Relaxed structures: Zn0.5625Cd0.4375Se/Zn0.4375Cd0.4375Mg0.125Se on Zn0.625Cd0.375Se(001)

Each layer is strained to the substrate's lattice, and an alloy is one quasirandom cell.

Bulk Zn0.4375Cd0.4375Mg0.125Se, strained in its (001) plane (7 Cd, 2 Mg, 16 Se and 7 Zn atoms), relaxed in r2SCAN+rVV10:
32
Lattice="8.235 0 0 0 8.235 0 0 0 11.9263" pbc="T T T"
Zn 8.194 0.045 0.799
Cd 4.161 0.052 0.805
Cd 4.166 4.043 0.803
Cd 8.19 4.054 0.793
Se 1.95 0.121 2.22
Se 6.287 0.017 2.348
Se 2.06 4 2.374
Se 6.179 4.13 2.5
Zn 2.032 2.003 3.769
Zn 6.204 2.024 3.777
Cd 2.033 6.233 3.768
Zn 6.205 6.246 3.784
Se 4.117 1.938 5.094
Se 0.003 1.993 5.164
Se 4.228 6.285 5.229
Se 8.123 6.234 5.299
Zn 4.146 0.039 6.647
Zn 8.207 0.038 6.646
Cd 4.159 4.066 6.66
Mg 8.223 4.069 6.651
Se 2.056 0.059 7.973
Se 6.178 0.126 8.061
Se 6.255 4.006 8.25
Se 2.005 4.069 8.169
Mg 2.009 2.005 9.644
Zn 6.195 2.009 9.65
Cd 2.02 6.246 9.631
Cd 6.21 6.243 9.633
Se 4.171 2.041 11.014
Se 8.149 1.929 11.145
Se 4.115 6.169 11.201
Se 8.233 6.286 11.321

A superlattice of the two layers (22 Cd, 2 Mg, 48 Se and 24 Zn atoms), relaxed in r2SCAN:
96
Lattice="8.235 0 0 0 8.235 0 0 0 35.5292" pbc="T T T"
Zn 0.015 0.031 0.646
Zn 4.117 0.03 0.619
Cd 4.111 4.071 0.646
Zn 0.016 4.075 0.705
Se 6.173 0.036 1.954
Se 2.074 0.087 2.01
Se 6.275 4.108 2.134
Se 1.97 4.004 2.19
Zn 2.036 1.977 3.584
Cd 2.049 6.227 3.611
Cd 6.188 6.257 3.631
Cd 6.175 2.004 3.689
Se 0.134 1.928 5.124
Se 3.966 1.94 5.107
Se 4.111 6.28 5.242
Se 0.007 6.279 5.26
Zn 0.035 0.029 6.661
Zn 4.066 0.034 6.66
Cd 0.049 4.061 6.66
Cd 4.058 4.068 6.658
Se 6.176 0.124 7.966
Se 2.04 0.004 8.101
Se 6.17 4 8.204
Se 2.054 4.12 8.346
Zn 2.035 1.99 9.572
Zn 6.194 1.986 9.564
Zn 2.032 6.252 9.574
Cd 6.194 6.252 9.56
Se 4.112 1.929 10.886
Se 8.233 2.028 10.964
Se 3.994 6.294 11.009
Se 0.112 6.197 11.082
Zn 0.032 0.034 12.408
Zn 4.064 0.036 12.421
Zn 0.032 4.08 12.359
Cd 4.048 4.07 12.412
Se 6.171 8.233 13.684
Se 2.039 0.125 13.842
Se 6.291 4.133 13.777
Se 1.902 3.999 13.942
Cd 6.207 2.033 15.337
Zn 1.978 2.028 15.399
Cd 1.997 6.213 15.371
Cd 6.229 6.22 15.366
Se 4.009 2.074 16.771
Se 0.058 1.944 16.938
Se 4.119 6.157 16.909
Se 8.224 6.288 17.075
Cd 4.127 0.044 18.445
Zn 8.219 0.038 18.486
Cd 4.13 4.066 18.489
Cd 8.22 4.074 18.493
Se 1.956 0.108 19.921
Se 6.271 0.029 19.985
Se 2.061 4.022 20.093
Se 6.172 4.13 20.154
Zn 2.031 2.007 21.446
Zn 6.202 2.025 21.434
Zn 6.203 6.256 21.432
Cd 2.035 6.243 21.49
Se 4.122 1.94 22.761
Se 8.23 2.009 22.832
Se 4.247 6.288 22.907
Se 8.104 6.243 22.975
Zn 4.151 0.044 24.311
Zn 8.206 0.052 24.31
Cd 4.16 4.064 24.329
Mg 8.215 4.082 24.324
Se 2.061 0.066 25.634
Se 6.179 0.134 25.722
Se 2.004 4.069 25.832
Se 6.254 4.014 25.918
Mg 2.038 2.005 27.304
Zn 6.205 2.014 27.305
Cd 2.032 6.252 27.291
Cd 6.207 6.255 27.293
Se 4.191 2.022 28.681
Se 8.167 1.918 28.782
Se 4.122 6.183 28.87
Se 0.001 6.291 28.969
Cd 8.192 4.046 30.343
Cd 4.189 0.049 30.428
Zn 8.201 0.044 30.378
Cd 4.193 4.039 30.371
Se 1.947 0.137 31.802
Se 2.066 3.987 31.903
Se 6.326 -0.001 31.968
Se 6.202 4.114 32.069
Zn 2.02 2.031 33.339
Cd 2.025 6.21 33.285
Zn 6.233 2.029 33.372
Zn 6.253 6.203 33.393
Se 4.114 1.941 34.63
Se 4.212 6.278 34.742
Se 0.021 2.07 34.787
Se 8.187 6.155 34.903
